Relaxed structures from a DFT study of an O vacancy near the interface of HfO2/SiO2 on Si(001)

They can include metastable forms and reference structures, such as a clean host or a free molecule. Learned potentials proposed many of the starting structures, and made any amorphous part.

A periodic cell (H4Hf33O129Si122, charge +2), relaxed in HSE06:
288
Lattice="10.8885 0 0 0 10.8885 0 1.0762 -0.3654 37.9438" pbc="T T T"
O 2.834 2.64 0.147
O 8.284 8.044 0.183
Si 3.998 3.773 0.334
Si 3.928 9.153 0.334
Si 9.405 9.215 0.324
Si 1.576 1.641 0.436
Si 7.172 6.901 0.519
Si 7.474 1.741 0.594
Si 9.145 3.503 0.649
Si 1.85 6.889 0.555
Si 0.15 8.089 1.642
Si 2.776 10.798 1.574
Si 5.633 2.697 1.682
Si 5.542 8.096 1.703
Si 8.415 10.842 1.747
Si 3.002 5.349 1.81
Si 8.265 5.314 1.824
Si 0.074 2.674 1.863
Si 4.221 1.26 2.956
Si 1.491 9.465 3.037
Si 6.944 9.488 3.031
Si 1.506 4.056 3.115
Si 9.712 6.71 3.057
Si 9.742 1.221 3.208
Si 6.882 4.029 3.179
Si 4.314 6.73 3.164
Si 2.888 2.63 4.378
Si 8.315 2.64 4.449
Si 2.878 8.119 4.408
Si 8.324 8.099 4.379
Si 5.578 10.838 4.388
Si 0.171 5.412 4.47
Si 0.212 10.772 4.516
Si 5.613 5.392 4.561
Si 1.567 1.299 5.809
Si 6.94 1.293 5.776
Si 4.207 3.996 5.798
Si 9.69 4.021 5.795
Si 1.53 6.776 5.794
Si 7.012 6.769 5.83
Si 9.679 9.428 5.794
Si 4.245 9.477 5.78
Si 8.324 -0.062 7.112
Si 5.603 2.664 7.135
Si 11.07 2.668 7.142
Si 2.877 5.401 7.131
Si 2.917 -0.046 7.173
Si 8.36 5.389 7.176
Si 5.623 8.131 7.151
Si 11.051 8.098 7.16
Si 4.284 1.322 8.525
Si 9.681 1.302 8.474
Si 6.963 4.022 8.495
Si 1.53 4.059 8.494
Si 4.257 6.746 8.49
Si 9.713 6.751 8.541
Si 1.531 9.467 8.496
Si 6.995 9.493 8.505
Si 11.027 -0.073 9.821
Si 2.931 2.736 9.832
Si 8.319 2.656 9.845
Si 2.92 8.127 9.848
Si 5.669 -0.024 9.867
Si 5.621 5.394 9.853
Si 11.076 5.396 9.884
Si 8.342 8.131 9.873
Si 1.537 1.33 11.058
Si 9.658 4.039 11.183
Si 1.562 6.778 11.214
Si 6.96 6.772 11.207
Si 4.326 9.487 11.186
Si 7.004 1.314 11.281
Si 4.293 4.06 11.264
Si 9.682 9.494 11.259
Si 2.948 0.045 12.387
Si 11.042 2.613 12.411
Si 5.659 2.692 12.643
Si 8.321 5.429 12.552
Si 2.953 5.481 12.591
Si 5.661 8.143 12.616
Si 11.093 8.142 12.567
Si 8.314 -0.076 12.685
Si 1.513 4.006 13.677
Si 1.651 9.575 13.738
Si 4.263 1.275 13.91
Si 9.772 1.291 13.911
Si 9.713 6.787 13.908
Si 6.997 4.095 14.001
Si 4.24 6.887 14.036
Si 6.986 9.445 14.133
Si 2.615 2.495 15.036
Si 10.926 5.155 15.031
Si 0.554 0.17 15.149
Si 8.72 2.954 15.148
Si 3.273 8.748 15.201
Si 5.084 10.367 15.213
Si 5.852 5.746 15.288
Si 8.233 7.824 15.441
O 1.557 1.379 15.589
O 9.832 4.065 15.642
O 7.06 6.739 15.751
H 0.827 5.779 16.115
O 3.054 3.33 16.364
O 8.167 2.199 16.488
H 5.361 -0.092 16.615
O 11.209 10.247 16.56
O 5.123 5.391 16.703
O 2.503 8.65 16.681
O 8.908 8.093 16.93
Si 1.298 9.362 17.518
Si 2.601 3.391 17.909
O 6.494 3.562 17.919
Si 7.881 2.736 17.976
O 10.044 5.93 17.97
O 1.084 3.994 18.054
Si 5.319 4.649 18.106
Si 9.8 7.519 18.162
O 11.235 8.255 18.213
O 2.682 1.905 18.519
O 9.241 3.491 18.477
O 3.835 4.204 18.611
Si 10.518 4.51 18.601
O 1.971 10.261 18.692
O 7.504 1.512 18.936
O 5.935 5.587 19.287
Si 2.075 0.78 19.475
O 9.043 7.764 19.617
O 0.578 1.306 19.86
O 6.702 10.108 19.96
Si 7.564 0.581 20.224
O 10.734 4.76 20.181
O 9.148 0.285 20.469
O 2.936 0.643 20.839
Si 6.387 5.217 20.789
Si 10.42 1.073 21.032
O 7.837 4.595 21.108
Si 9.229 8.02 21.202
Hf 6.027 8.824 21.255
O 5.3 4.188 21.45
O 6.367 6.687 21.502
O 7.087 1.271 21.601
O 10.369 8.995 21.621
O 3.284 5.815 21.689
Hf 9.742 4.512 21.781
O 10.061 2.456 21.886
O 4.187 8.289 21.937
O 7.867 8.571 22.015
O 9.361 6.617 22.073
O 2.852 3.219 22.176
Si 3.913 4.417 22.199
O 1.588 7.762 22.155
O 11.099 0.341 22.319
Si 3.043 7.24 22.384
O 5.469 10.295 22.546
Hf 3.135 1.102 22.732
O 11.296 4.86 23.141
Hf 0.729 9.3 23.109
Hf 7.595 6.662 23.288
O 2.629 10.028 23.282
Hf 6.594 0.916 23.468
O 4.902 1.99 23.539
O 1.612 1.891 23.737
O 6.485 5.048 23.849
Hf 10.464 1.616 23.912
O 3.873 4.634 23.865
O 8.43 2.044 23.998
O 8.875 4.921 23.953
O 3.367 7.252 24.061
O 5.908 7.643 24.056
Hf 4.487 9.237 24.084
Hf 1.862 3.899 24.163
O 10.671 -0.192 24.729
Hf 10.453 6.101 24.691
O 11.484 7.903 24.655
O 8.747 7.495 24.752
O 6.243 10.226 24.863
Hf 7.54 3.669 25.01
Hf 5.063 5.976 24.995
O 3.73 0.422 25.066
O 11.021 3.135 25.259
O 1.393 5.557 25.449
O 6.59 1.746 25.508
Hf 4.55 2.275 25.66
O 2.728 3.095 25.915
O 5.616 4.076 25.981
Hf 2.175 7.397 25.988
O 3.729 8.85 26.005
O 6.722 6.352 26.343
O 3.775 6.096 26.531
O 8.661 9.842 26.495
O 9.814 6.077 26.591
Hf 6.901 -0.126 26.676
Hf 8.348 7.642 26.728
Hf 10.573 10.517 26.765
O 1.478 0.867 26.877
O 8.012 3.823 26.921
O 1.302 9.204 26.86
Hf 3.052 10.566 26.855
O 9.959 1.536 27.062
Hf 0.961 2.808 27.132
O 4.699 1.021 27.348
O 6.539 8.933 27.488
Hf 6.536 4.995 27.887
O 10.005 7.999 28.024
O 1.958 6.99 28.07
O 7.271 1.215 28.181
O 10.409 3.988 28.219
Hf 8.895 2.574 28.375
O 2.24 3.915 28.358
O 4.911 3.806 28.541
Hf 3.406 5.586 28.496
O 8.056 6.237 28.549
Hf 9.985 5.941 28.725
O 5.249 6.511 28.836
O 2.774 9.819 28.835
O 10.651 10.397 28.886
Hf 0.854 8.584 28.963
Hf 5.615 1.983 29.177
Hf 5.836 8.446 29.262
O 0.973 1.943 29.426
O 7.312 3.522 29.419
O 5.395 10.53 29.667
O 3.743 1.595 29.896
O 11.086 7.015 30.137
Hf 2.391 3.078 30.195
O 9.297 1.931 30.274
O 7.406 8.325 30.323
O 2.908 5.287 30.443
Hf 3.569 10.498 30.451
Hf 10.907 0.549 30.579
O 4.341 8.463 30.726
O 9.563 4.703 30.811
O 0.992 9.401 30.899
O 5.88 2.532 31.256
Hf 7.952 3.284 31.392
O 2.016 0.832 31.634
O 1.123 3.759 31.695
Si 7.748 8.469 31.886
Si 10.624 4.543 32.002
O 3.574 3.499 32.06
O 7.016 4.944 32.093
Hf 11.18 7.927 32.135
O 9.194 7.903 32.187
O 9.885 0.087 32.26
O 7.455 9.985 32.332
Si 4.871 2.673 32.531
Hf 2.56 5.271 32.457
O 2.474 7.311 32.459
O 7.859 1.748 32.624
O 11.309 5.87 32.634
Hf 4.255 8.061 32.585
O 6.509 7.608 32.651
O 3.392 9.872 32.748
Si 8.425 0.28 32.922
O 4.282 1.21 32.921
Si 2.82 0.499 33.019
O 9.835 3.623 33.113
Si 6.391 5.968 33.124
O 4.724 6.075 33.112
O 5.431 3.374 33.894
O 11.211 8.681 33.994
O 1.947 0.747 34.317
O 8.282 0.096 34.54
O 2.398 5.162 34.527
O 7.215 5.888 34.508
Si 10.004 3.43 34.766
O 11.541 2.887 35.117
O 3.477 2.523 35.342
O 8.794 2.525 35.272
O 9.687 4.929 35.304
O 9.215 7.474 35.257
Si 5.106 2.794 35.407
Si 10.671 8.183 35.409
O 6.206 1.581 35.504
Si 1.968 1.899 35.474
Si 8.49 6.048 35.511
Si 7.816 1.25 35.572
Si 1.865 5.826 35.812
O 11.71 6.964 35.843
O 5.391 3.775 36.671
O 10.775 9.206 36.664
O 1.86 1.186 36.908
O 7.857 5.927 36.982
H 5.606 9.32 37.022
O 8.144 0.77 37.058
H 10.669 3.55 37.242
O 2.465 5.499 37.214
O 3.913 7.624 37.768

A periodic cell (H4Hf33O129Si122, charge +2), relaxed in HSE06:
288
Lattice="10.8885 0 0 0 10.8885 0 1.0762 -0.3654 37.9438" pbc="T T T"
O 2.89 2.596 0.192
O 8.24 7.93 0.245
Si 3.888 9.031 0.336
Si 9.467 8.989 0.347
Si 4.076 3.709 0.394
Si 1.832 6.703 0.44
Si 1.616 1.615 0.479
Si 7.06 6.868 0.6
Si 7.493 1.587 0.663
Si 9.099 3.395 0.74
Si 2.756 10.7 1.571
Si 5.653 2.566 1.732
Si 0.183 7.893 1.659
Si 8.194 5.231 1.84
Si 3.009 5.275 1.808
Si 5.488 8.065 1.798
Si 8.482 10.69 1.753
Si 0.081 2.606 1.903
Si 4.204 1.154 2.977
Si 1.474 9.352 3.032
Si 1.519 3.99 3.136
Si 9.684 6.593 3.075
Si 6.956 9.422 3.069
Si 9.754 1.12 3.224
Si 6.867 3.928 3.222
Si 4.279 6.651 3.206
Si 2.882 2.543 4.394
Si 2.858 8.045 4.44
Si 8.318 8.007 4.4
Si 5.581 10.765 4.418
Si 8.322 2.547 4.468
Si 0.159 5.32 4.492
Si 0.214 10.669 4.529
Si 5.591 5.304 4.585
Si 1.563 1.209 5.821
Si 6.933 1.223 5.802
Si 4.19 3.913 5.821
Si 9.692 3.928 5.818
Si 1.505 6.702 5.815
Si 7.002 6.681 5.846
Si 9.668 9.345 5.811
Si 4.244 9.396 5.8
Si 2.861 5.327 7.146
Si 8.317 10.751 7.127
Si 5.598 2.597 7.156
Si 11.07 2.58 7.161
Si 8.358 5.309 7.188
Si 11.038 8.026 7.183
Si 5.62 8.051 7.168
Si 2.92 10.769 7.189
Si 9.673 1.227 8.489
Si 4.279 1.255 8.541
Si 1.52 3.986 8.511
Si 6.957 3.955 8.511
Si 4.246 6.673 8.501
Si 1.524 9.399 8.508
Si 6.987 9.421 8.52
Si 9.701 6.679 8.557
Si 2.928 2.672 9.847
Si 11.024 10.749 9.834
Si 5.666 -0.086 9.878
Si 8.315 2.591 9.856
Si 5.615 5.331 9.864
Si 11.068 5.33 9.897
Si 2.915 8.063 9.856
Si 8.336 8.066 9.888
Si 1.53 1.268 11.069
Si 9.648 3.978 11.193
Si 1.555 6.719 11.221
Si 6.949 6.713 11.218
Si 4.316 9.431 11.192
Si 6.999 1.255 11.291
Si 4.289 4.001 11.275
Si 9.678 9.433 11.27
Si 2.943 -0.01 12.399
Si 11.036 2.558 12.417
Si 2.951 5.431 12.596
Si 8.313 5.375 12.561
Si 5.653 8.096 12.618
Si 11.094 8.088 12.576
Si 5.659 2.639 12.653
Si 8.313 10.759 12.693
Si 1.508 3.957 13.673
Si 1.643 9.528 13.754
Si 4.26 1.226 13.917
Si 9.765 1.244 13.92
Si 9.708 6.738 13.91
Si 6.987 4.049 14.013
Si 4.229 6.851 14.036
Si 6.979 9.397 14.133
Si 2.614 2.457 15.034
Si 10.926 5.111 15.027
Si 0.551 0.135 15.158
Si 8.718 2.914 15.15
Si 3.269 8.71 15.216
Si 5.083 10.322 15.221
Si 5.843 5.718 15.282
Si 8.228 7.784 15.435
O 1.557 1.344 15.595
O 9.836 4.021 15.645
O 7.064 6.693 15.758
H 0.836 5.736 16.105
O 3.053 3.308 16.353
O 8.174 2.171 16.502
H 5.366 -0.14 16.622
O 11.208 10.223 16.575
O 5.08 5.402 16.69
O 2.511 8.634 16.706
O 8.908 8.079 16.919
Si 1.3 9.346 17.534
Si 2.606 3.375 17.898
O 6.521 3.623 17.872
O 10.042 5.918 17.944
Si 7.879 2.757 17.967
O 1.092 3.983 18.054
Si 5.311 4.665 18.088
Si 9.799 7.505 18.149
O 11.236 8.234 18.222
O 2.687 1.886 18.502
O 9.249 3.485 18.484
O 3.842 4.182 18.604
Si 10.525 4.509 18.588
O 1.957 10.25 18.715
O 7.443 1.57 18.945
O 5.909 5.614 19.268
Si 2.069 0.783 19.475
O 9.039 7.75 19.603
O 0.579 1.333 19.851
O 6.69 10.148 19.942
Si 7.548 0.621 20.213
O 10.735 4.79 20.165
O 9.138 0.333 20.422
O 2.926 0.67 20.843
Si 6.365 5.263 20.771
Si 10.401 1.117 21.008
O 7.822 4.663 21.096
Si 9.233 8.052 21.178
Hf 6.016 8.868 21.234
O 5.292 4.229 21.444
O 6.337 6.733 21.481
O 7.097 1.303 21.602
O 10.367 9.045 21.572
O 3.279 5.862 21.674
Hf 9.727 4.55 21.754
O 10.037 2.5 21.858
O 4.168 8.345 21.906
O 7.864 8.599 21.978
O 9.38 6.666 22.082
O 1.57 7.804 22.137
O 2.838 3.271 22.163
Si 3.904 4.464 22.189
O 11.059 0.388 22.307
Si 3.03 7.291 22.358
O 5.482 10.332 22.534
Hf 3.118 1.161 22.73
O 11.276 4.906 23.106
Hf 0.717 9.36 23.074
Hf 7.579 6.708 23.255
O 2.614 10.075 23.259
Hf 6.585 0.969 23.463
O 4.897 2.048 23.507
O 1.582 1.952 23.709
O 6.47 5.104 23.846
Hf 10.443 1.67 23.898
O 3.863 4.681 23.856
O 8.857 4.98 23.932
O 8.417 2.109 23.99
O 3.355 7.306 24.034
O 5.894 7.698 24.027
Hf 1.84 3.96 24.14
Hf 4.473 9.284 24.051
Hf 10.44 6.189 24.612
O 11.461 7.989 24.627
O 10.662 -0.129 24.723
O 8.706 7.575 24.715
O 6.193 10.293 24.87
O 3.684 0.514 25.023
Hf 7.53 3.734 25.007
Hf 5.046 6.04 24.981
O 11.005 3.194 25.246
O 1.368 5.638 25.394
O 6.57 1.822 25.484
Hf 4.534 2.362 25.622
O 2.704 3.161 25.888
O 5.601 4.153 25.982
Hf 2.154 7.473 25.957
O 3.716 8.921 25.966
O 6.69 6.448 26.347
O 3.753 6.181 26.505
O 9.8 6.16 26.514
O 8.611 9.94 26.459
Hf 6.842 -0.047 26.683
Hf 8.307 7.754 26.687
Hf 3.038 -0.245 26.807
O 1.31 9.286 26.833
Hf 10.544 10.564 26.758
O 1.46 0.935 26.888
O 7.994 3.912 26.919
O 9.953 1.6 27.064
Hf 0.947 2.87 27.108
O 4.678 1.113 27.303
O 6.529 9.015 27.529
Hf 6.54 5.097 27.89
O 10.01 8.128 27.907
O 1.895 7.035 28.022
O 7.252 1.324 28.137
O 10.397 4.06 28.234
O 2.22 3.993 28.312
Hf 8.885 2.637 28.373
Hf 3.396 5.664 28.468
O 8.091 6.309 28.529
O 4.909 3.939 28.557
Hf 10.027 6.049 28.57
O 2.823 9.859 28.799
O 5.197 6.667 28.86
Hf 0.847 8.655 28.942
O 10.659 10.463 28.868
Hf 5.62 2.07 29.168
Hf 5.774 8.59 29.309
O 7.308 3.607 29.419
O 0.991 2.011 29.5
O 5.39 -0.172 29.584
O 3.726 1.74 29.867
O 11.018 7.074 30.064
O 9.252 1.92 30.238
Hf 2.398 3.23 30.186
O 7.353 8.402 30.335
Hf 3.547 -0.218 30.384
O 2.858 5.365 30.388
Hf 10.907 0.599 30.573
O 0.978 9.426 30.865
O 4.418 8.838 30.955
O 9.59 4.567 31.105
O 5.934 2.476 31.265
Hf 7.938 3.349 31.389
O 2.059 0.712 31.691
O 1.235 3.748 31.791
Si 7.743 8.584 31.889
O 3.713 3.622 31.976
O 6.99 5.027 32.088
Hf 11.179 7.94 32.118
Si 10.752 4.507 32.191
O 9.196 8.017 32.161
O 9.97 0.147 32.292
O 7.505 10.135 32.267
O 2.516 7.437 32.367
Si 4.903 2.695 32.519
Hf 2.692 5.392 32.466
O 11.425 5.921 32.599
O 8.039 1.894 32.723
O 6.538 7.735 32.71
Hf 4.202 8.256 32.779
Si 8.509 0.364 32.933
O 4.26 1.24 32.881
O 4.712 6.212 33.049
Si 2.79 0.559 33.146
Si 6.367 6.082 33.095
O 3.285 9.917 33.383
O 10.19 3.705 33.483
O 5.504 3.373 33.879
O 11.251 8.408 34.053
O 1.847 1.251 34.264
O 2.62 5.13 34.448
O 8.354 0.055 34.528
O 7.038 5.925 34.55
Si 10.086 3.545 35.077
O 9.136 7.368 35.285
O 3.713 2.52 35.446
Si 5.333 2.85 35.433
Si 10.71 7.784 35.422
O 6.505 1.721 35.5
O 9.304 2.228 35.458
Si 8.045 1.179 35.635
Si 2.172 2.109 35.594
O 11.863 3.524 35.555
O 9.265 4.792 35.615
Si 8.245 6.067 35.625
Si 1.707 5.216 35.731
O 11.472 6.336 35.675
O 10.97 8.772 36.691
O 5.539 3.764 36.755
O 1.918 1.26 36.916
H 5.603 9.193 37.041
O 8.193 0.611 37.115
O 2.433 5.304 37.145
O 7.548 6.077 37.068
H 10.575 3.443 37.33
O 3.897 7.496 37.75

A periodic cell (H4Hf33O129Si122, charge +1, net moment 1 μB), relaxed in HSE06:
288
Lattice="10.8885 0 0 0 10.8885 0 1.0762 -0.3654 37.9438" pbc="T T T"
O 2.848 2.68 0.151
O 8.302 8.076 0.204
Si 4.017 3.809 0.313
Si 9.445 9.228 0.294
Si 1.585 1.688 0.433
Si 1.947 6.976 0.448
Si 4.036 9.29 0.397
Si 7.187 6.937 0.519
Si 7.495 1.766 0.587
Si 9.161 3.537 0.63
Si 2.805 -0.012 1.607
Si 0.212 8.113 1.589
Si 5.657 2.738 1.672
Si 5.597 8.15 1.739
Si 8.46 10.87 1.726
Si 8.291 5.347 1.814
Si 3.019 5.41 1.76
Si 0.089 2.723 1.86
Si 4.25 1.323 2.973
Si 9.758 6.752 3.023
Si 1.512 9.498 3.02
Si 7.001 9.534 3.044
Si 1.539 4.111 3.09
Si 4.331 6.764 3.149
Si 9.767 1.256 3.199
Si 6.908 4.067 3.171
Si 5.611 -0.01 4.387
Si 2.912 2.689 4.377
Si 8.336 2.672 4.441
Si 8.374 8.132 4.373
Si 2.899 8.154 4.396
Si 5.633 5.43 4.549
Si 0.198 5.451 4.453
Si 0.238 10.805 4.505
Si 1.591 1.338 5.796
Si 6.965 1.33 5.779
Si 4.232 4.04 5.8
Si 9.716 4.055 5.78
Si 1.553 6.812 5.787
Si 7.042 6.804 5.814
Si 4.27 9.51 5.769
Si 9.712 9.464 5.794
Si 8.347 -0.032 7.11
Si 5.624 2.698 7.134
Si 11.09 2.699 7.133
Si 2.897 5.438 7.131
Si 5.648 8.162 7.14
Si 2.939 -0.013 7.161
Si 8.382 5.419 7.165
Si 11.078 8.129 7.16
Si 9.702 1.333 8.471
Si 4.303 1.351 8.521
Si 1.549 4.088 8.489
Si 6.985 4.053 8.492
Si 4.28 6.779 8.487
Si 9.733 6.78 8.535
Si 1.555 9.499 8.493
Si 7.015 9.521 8.5
Si 11.046 -0.046 9.819
Si 8.337 2.683 9.843
Si 2.946 2.761 9.829
Si 2.94 8.155 9.848
Si 5.685 0.001 9.863
Si 5.638 5.421 9.851
Si 11.091 5.42 9.88
Si 8.358 8.155 9.87
Si 1.553 1.356 11.059
Si 9.674 4.063 11.183
Si 1.577 6.801 11.21
Si 6.977 6.795 11.208
Si 4.344 9.512 11.188
Si 7.019 1.337 11.278
Si 4.308 4.084 11.262
Si 9.697 9.516 11.256
Si 2.961 0.067 12.388
Si 11.054 2.635 12.414
Si 5.67 2.712 12.643
Si 8.333 5.447 12.555
Si 2.963 5.5 12.591
Si 5.674 8.163 12.618
Si 11.104 8.159 12.565
Si 8.325 -0.058 12.683
Si 1.524 4.025 13.684
Si 1.664 9.592 13.734
Si 4.274 1.295 13.914
Si 9.781 1.308 13.911
Si 9.724 6.803 13.912
Si 7.007 4.11 14.004
Si 4.251 6.904 14.037
Si 6.998 9.463 14.137
Si 2.62 2.508 15.042
Si 10.931 5.168 15.04
Si 0.559 0.179 15.146
Si 8.724 2.962 15.156
Si 3.28 8.763 15.202
Si 5.093 10.384 15.215
Si 5.857 5.757 15.293
Si 8.239 7.836 15.445
O 1.564 1.387 15.587
O 9.837 4.075 15.646
O 7.063 6.754 15.753
H 0.828 5.789 16.128
O 3.047 3.332 16.378
O 8.17 2.2 16.493
H 5.369 -0.077 16.617
O 11.21 10.251 16.554
O 5.127 5.396 16.706
O 2.503 8.657 16.678
O 8.911 8.097 16.936
Si 1.297 9.367 17.517
Si 2.591 3.393 17.924
O 6.482 3.551 17.91
Si 7.872 2.729 17.984
O 10.042 5.931 17.981
O 1.075 3.996 18.065
Si 5.316 4.647 18.109
Si 9.798 7.52 18.171
O 11.234 8.258 18.21
O 2.669 1.91 18.539
O 9.229 3.492 18.479
O 3.829 4.209 18.613
Si 10.507 4.51 18.618
O 1.97 10.266 18.687
O 7.49 1.509 18.946
O 5.936 5.576 19.289
Si 2.066 0.776 19.492
O 9.036 7.765 19.619
O 0.566 1.288 19.873
O 6.681 10.097 19.967
Si 7.546 0.569 20.235
O 10.718 4.749 20.197
O 9.133 0.272 20.465
O 2.929 0.627 20.849
Si 6.377 5.204 20.798
Si 10.403 1.055 21.044
O 7.822 4.568 21.105
Si 9.211 8.008 21.211
Hf 6.008 8.815 21.273
O 5.281 4.179 21.448
O 6.362 6.676 21.504
O 7.073 1.248 21.616
O 10.357 8.974 21.628
O 3.262 5.797 21.684
Hf 9.723 4.492 21.801
O 10.044 2.438 21.893
O 4.167 8.268 21.922
O 7.853 8.566 22.023
O 9.333 6.598 22.069
O 2.843 3.194 22.178
Si 3.893 4.402 22.201
O 1.569 7.743 22.159
O 11.071 0.315 22.328
Si 3.026 7.223 22.384
O 5.44 10.283 22.559
Hf 3.128 1.078 22.75
O 11.28 4.838 23.148
Hf 0.711 9.276 23.125
Hf 7.58 6.651 23.305
O 2.609 10.004 23.285
Hf 6.581 0.891 23.492
O 4.889 1.969 23.558
O 1.594 1.863 23.733
O 6.472 5.033 23.844
Hf 10.446 1.587 23.931
O 3.851 4.625 23.862
O 8.412 2.022 24.002
O 8.859 4.899 23.952
O 3.353 7.238 24.059
O 5.89 7.63 24.055
Hf 4.464 9.222 24.104
Hf 1.847 3.871 24.174
O 10.652 -0.225 24.736
Hf 10.435 6.074 24.71
O 11.469 7.873 24.663
O 8.732 7.473 24.765
O 6.23 10.198 24.873
Hf 7.517 3.646 25.018
Hf 5.047 5.953 24.998
O 3.719 0.382 25.074
O 11.006 3.103 25.263
O 6.579 1.717 25.52
O 1.378 5.527 25.456
Hf 4.537 2.238 25.685
O 2.715 3.055 25.907
O 5.596 4.047 25.962
Hf 2.163 7.362 26.004
O 3.716 8.818 26.017
O 6.704 6.317 26.34
O 3.76 6.066 26.525
O 8.634 9.811 26.507
O 9.792 6.041 26.598
Hf 6.869 -0.167 26.704
Hf 8.324 7.615 26.751
Hf 10.55 10.478 26.783
O 1.464 0.825 26.873
O 7.992 3.793 26.924
O 1.291 9.168 26.871
Hf 3.034 10.524 26.883
O 9.939 1.5 27.064
Hf 0.942 2.763 27.149
O 4.692 0.969 27.353
O 6.515 8.894 27.514
Hf 6.518 4.963 27.895
O 9.986 7.97 28.02
O 1.948 6.953 28.073
O 7.258 1.183 28.188
O 10.393 3.954 28.215
O 2.233 3.856 28.338
Hf 8.879 2.541 28.39
O 4.903 3.754 28.514
Hf 3.385 5.532 28.505
O 8.032 6.214 28.549
Hf 9.962 5.902 28.738
O 5.225 6.47 28.843
O 2.774 9.773 28.86
O 10.632 10.363 28.885
Hf 0.836 8.547 28.974
Hf 5.6 1.944 29.192
Hf 5.8 8.406 29.301
O 0.943 1.906 29.402
O 7.297 3.496 29.422
O 5.385 10.508 29.672
O 3.725 1.557 29.897
O 11.066 6.974 30.12
Hf 2.365 3.039 30.2
O 9.278 1.901 30.279
O 7.381 8.286 30.336
O 2.894 5.193 30.413
Hf 3.57 10.457 30.489
Hf 10.893 0.516 30.588
O 9.537 4.675 30.781
O 4.364 8.464 30.807
O 0.948 9.371 30.897
O 5.856 2.512 31.252
Hf 7.93 3.26 31.409
O 1.98 0.813 31.631
O 1.076 3.714 31.68
Si 7.718 8.437 31.902
Si 10.587 4.515 31.984
O 3.531 3.436 32.062
O 7.025 4.927 32.108
Hf 11.152 7.891 32.146
O 9.165 7.866 32.182
O 9.868 0.074 32.267
O 7.444 9.961 32.333
O 2.43 7.25 32.375
Si 4.839 2.628 32.526
Hf 2.512 5.206 32.49
O 7.827 1.715 32.624
O 11.261 5.839 32.613
O 6.485 7.59 32.676
Hf 4.176 8.001 32.679
O 3.307 9.835 32.758
Si 8.407 0.254 32.931
O 4.26 1.15 32.89
Si 2.777 0.471 33.025
O 9.785 3.605 33.093
O 4.712 6.021 33.074
Si 6.374 5.95 33.129
O 5.419 3.328 33.876
O 11.191 8.666 33.972
O 1.929 0.753 34.328
O 8.258 0.072 34.548
O 2.387 5.128 34.464
O 7.17 5.885 34.529
Si 9.979 3.43 34.758
O 11.499 2.857 35.094
O 3.473 2.51 35.338
O 8.778 2.503 35.258
O 9.61 4.907 35.292
O 9.205 7.471 35.256
Si 5.097 2.779 35.4
Si 10.703 8.116 35.4
O 6.191 1.56 35.512
Si 1.946 1.924 35.469
Si 8.466 6.054 35.511
Si 7.803 1.237 35.573
Si 2.281 6.279 35.574
O 11.699 6.891 35.785
O 5.412 3.772 36.648
O 10.8 9.184 36.636
O 1.857 1.224 36.918
O 2.702 5.733 37.034
O 7.843 5.966 36.996
O 8.14 0.778 37.067
H 5.745 9.485 37.114
H 10.695 3.586 37.231
O 4.034 7.781 37.836
